Relaxed surfaces of Y2Cu2In (P4/mbm)

Miller indices refer to the conventional cell with roughly a = 7.5 Å, c = 3.8 Å. A slab's termination, or an adsorbate's site, needn't be the most stable one. Unless it was free, the lattice is the bulk crystal's, which may come from another functional.

A (201) slab (16 Cu, 8 In and 16 Y atoms), relaxed in r2SCAN:
40
Lattice="7.5008 0 0 0 10.6023 0 0 0 24.5155" pbc="T T F"
Cu 4.762 4.697 7.885
Cu 6.489 9.998 7.885
Y 5.011 1.829 7.993
Y 6.24 7.13 7.993
In 7.465 4.078 8.388
In 3.786 9.379 8.388
Y 1.359 1.029 8.691
Y 2.392 6.331 8.691
Cu 2.763 3.539 8.774
Cu 0.988 8.84 8.774
Cu 6.63 1.964 10.254
Cu 4.622 7.265 10.254
Y 4.953 4.343 10.604
Y 6.299 9.644 10.604
In 3.801 1.226 10.907
In 7.45 6.527 10.907
Y 1.33 3.552 11.367
Y 2.421 8.853 11.367
Cu 0.911 0.705 11.518
Cu 2.84 6.006 11.518
Cu 6.59 4.58 12.997
Cu 4.661 9.881 12.997
Y 6.171 1.733 13.149
Y 5.08 7.034 13.149
In 3.699 4.059 13.609
In 0.051 9.36 13.609
Y 2.548 0.942 13.911
Y 1.202 6.243 13.911
Cu 0.871 3.321 14.262
Cu 2.879 8.622 14.262
Cu 4.738 1.746 15.741
Cu 6.513 7.047 15.741
Y 6.142 4.255 15.824
Y 5.109 9.556 15.824
In 0.035 1.207 16.128
In 3.715 6.508 16.128
Y 2.49 3.456 16.522
Y 1.261 8.757 16.522
Cu 2.739 0.588 16.63
Cu 1.012 5.889 16.63

A (001) slab (12 Cu, 6 In and 12 Y atoms), relaxed in r2SCAN with the first 10 atoms held:
30
Lattice="7.5008 0 0 0 7.5008 0 0 0 24.6664" pbc="T T F"
Y 2.445 1.305 11.397
Y 6.196 2.445 11.397
Y 1.305 5.056 11.397
Y 5.056 6.196 11.397
In 0 0 13.27
Cu 4.644 0.894 13.27
Cu 0.894 2.856 13.27
In 3.75 3.75 13.27
Cu 6.607 4.644 13.27
Cu 2.856 6.607 13.27
Y 2.445 1.305 7.769
Y 6.195 2.445 7.769
Y 1.305 5.056 7.769
Y 5.056 6.195 7.769
In 0 0 9.446
In 3.75 3.75 9.446
Cu 4.645 0.894 9.487
Cu 0.894 2.856 9.487
Cu 6.607 4.645 9.487
Cu 2.856 6.607 9.487
Y 2.443 1.307 15.151
Y 6.194 2.443 15.151
Y 1.307 5.057 15.151
Y 5.057 6.194 15.151
In 0 0 16.879
In 3.75 3.75 16.879
Cu 4.673 0.922 16.986
Cu 0.922 2.828 16.986
Cu 6.578 4.673 16.986
Cu 2.828 6.578 16.986

A (211) slab (40 Cu, 20 In and 40 Y atoms), relaxed in r2SCAN:
100
Lattice="10.6023 0 0 5.2957 15.9108 0 0 0 27.7957" pbc="T T F"
In 1.3 0.439 8.008
Y 11.599 7.215 8.56
Y 14.252 15.156 8.58
Cu 8.783 7.633 8.729
Cu 11.424 15.601 8.718
Cu 4.58 3.794 8.788
Cu 7.198 11.718 8.794
Y 8.883 14.176 8.82
Y 6.199 6.272 8.91
Y 1.662 3.502 8.97
In 9.288 4.817 8.981
Y 4.331 11.422 9.033
In 11.954 12.78 8.976
Cu 6.068 13.853 9.091
Cu 9.904 1.965 9.185
Cu 3.353 5.851 9.239
Cu 12.47 9.993 9.276
Y 7.016 2.401 9.409
Y 9.644 10.331 9.422
In 3.901 1.297 9.968
In 6.6 9.276 10.068
Y 3.547 8.187 10.943
Cu 8.637 0.678 10.98
Cu 11.277 8.587 10.981
Cu 9.917 12.667 11.036
Y 0.89 0.185 11.087
Cu 7.256 4.715 11.05
In 11.87 5.707 11.395
Y 8.844 7.145 11.399
Y 7.003 12.341 11.442
In 14.51 13.636 11.414
Y 11.521 15.125 11.375
Y 4.386 4.368 11.458
Cu 8.664 14.746 11.627
Cu 1.952 2.837 11.727
Cu 5.971 6.782 11.669
Cu 4.595 10.794 11.759
Y 9.659 3.256 11.864
Y 12.306 11.206 11.892
In 6.657 2.231 12.688
In 9.254 10.181 12.673
Y 3.585 1.121 13.449
Y 6.201 9.061 13.475
Cu 3.354 9.51 13.544
Cu 0.716 1.592 13.571
Cu 9.901 5.572 13.582
Cu 12.532 13.531 13.591
Y 11.527 7.975 13.836
Y 8.897 0.011 13.859
In 3.966 6.627 13.898
Y 9.638 13.243 13.936
In 6.614 14.582 13.898
Y 7.008 5.28 13.96
Cu 8.634 7.682 14.213
Cu 7.216 11.662 14.224
Cu 11.299 15.634 14.204
Cu 4.578 3.744 14.251
Y 1.732 4.193 14.321
Y 4.348 12.134 14.346
In 9.28 3.073 15.123
In 11.878 11.023 15.108
Y 6.229 2.048 15.903
Y 8.876 9.998 15.931
Cu 3.338 2.46 16.037
Cu 12.564 6.472 16.127
Cu 5.981 10.417 16.069
Cu 15.167 14.418 16.169
Y 3.547 8.886 16.337
Y 0.929 0.913 16.354
Y 9.691 6.109 16.397
In 6.665 7.547 16.401
Y 12.31 14.04 16.42
In 9.321 15.529 16.382
Cu 11.278 8.54 16.745
Y 7.043 13.069 16.709
Cu 8.618 0.587 16.76
Cu 7.258 4.667 16.814
Cu 9.898 12.576 16.816
Y 4.386 5.067 16.853
In 1.333 3.978 17.728
In 4.032 11.957 17.827
Y 8.89 2.923 18.373
Y 11.519 10.853 18.387
Cu 6.065 3.261 18.52
Cu 4.579 7.404 18.556
Cu 8.631 11.289 18.611
Cu 7.16 15.312 18.705
In 6.581 0.474 18.82
Y 3.601 1.832 18.763
In 9.247 8.437 18.815
Y 6.27 9.752 18.826
Y 12.336 6.982 18.886
Cu 0.734 1.536 19.002
Cu 3.353 9.46 19.008
Y 14.948 14.989 18.976
Cu 9.752 5.621 19.067
Cu 12.406 13.564 19.077
Y 6.936 6.039 19.236
Y 9.579 14.009 19.215
In 6.633 12.815 19.788

A (110) slab (12 Cu, 6 In and 12 Y atoms), relaxed in r2SCAN with the first 12 atoms held:
30
Lattice="3.7466 0 0 0 10.6078 0 0 0 30.6302" pbc="T T F"
Cu 1.873 7.956 12.372
Y 0 2.652 12.954
In 1.873 0 13.76
In 1.873 5.304 13.76
Y 0 7.956 14.566
Cu 1.873 2.652 15.148
Y 0 0.806 16.412
Y 0 4.498 16.412
Cu 1.873 6.691 16.412
Cu 1.873 9.22 16.412
Cu 1.873 2.652 17.676
Y 0 7.956 18.258
Y 0 7.956 7.821
In 1.873 5.363 8.53
In 1.873 10.549 8.53
Y 0 2.652 9.121
Cu 1.873 7.956 9.847
Cu 1.873 1.425 11
Cu 1.873 3.879 11
Y 0 6.102 11.178
Y 0 9.81 11.178
In 1.873 0.033 18.974
In 1.873 5.271 18.974
Y 0 2.652 19.953
Cu 1.873 7.956 20.441
Y 0 6.045 21.58
Y 0 9.867 21.58
Cu 1.873 1.463 21.85
Cu 1.873 3.841 21.85
Cu 1.873 7.956 22.85
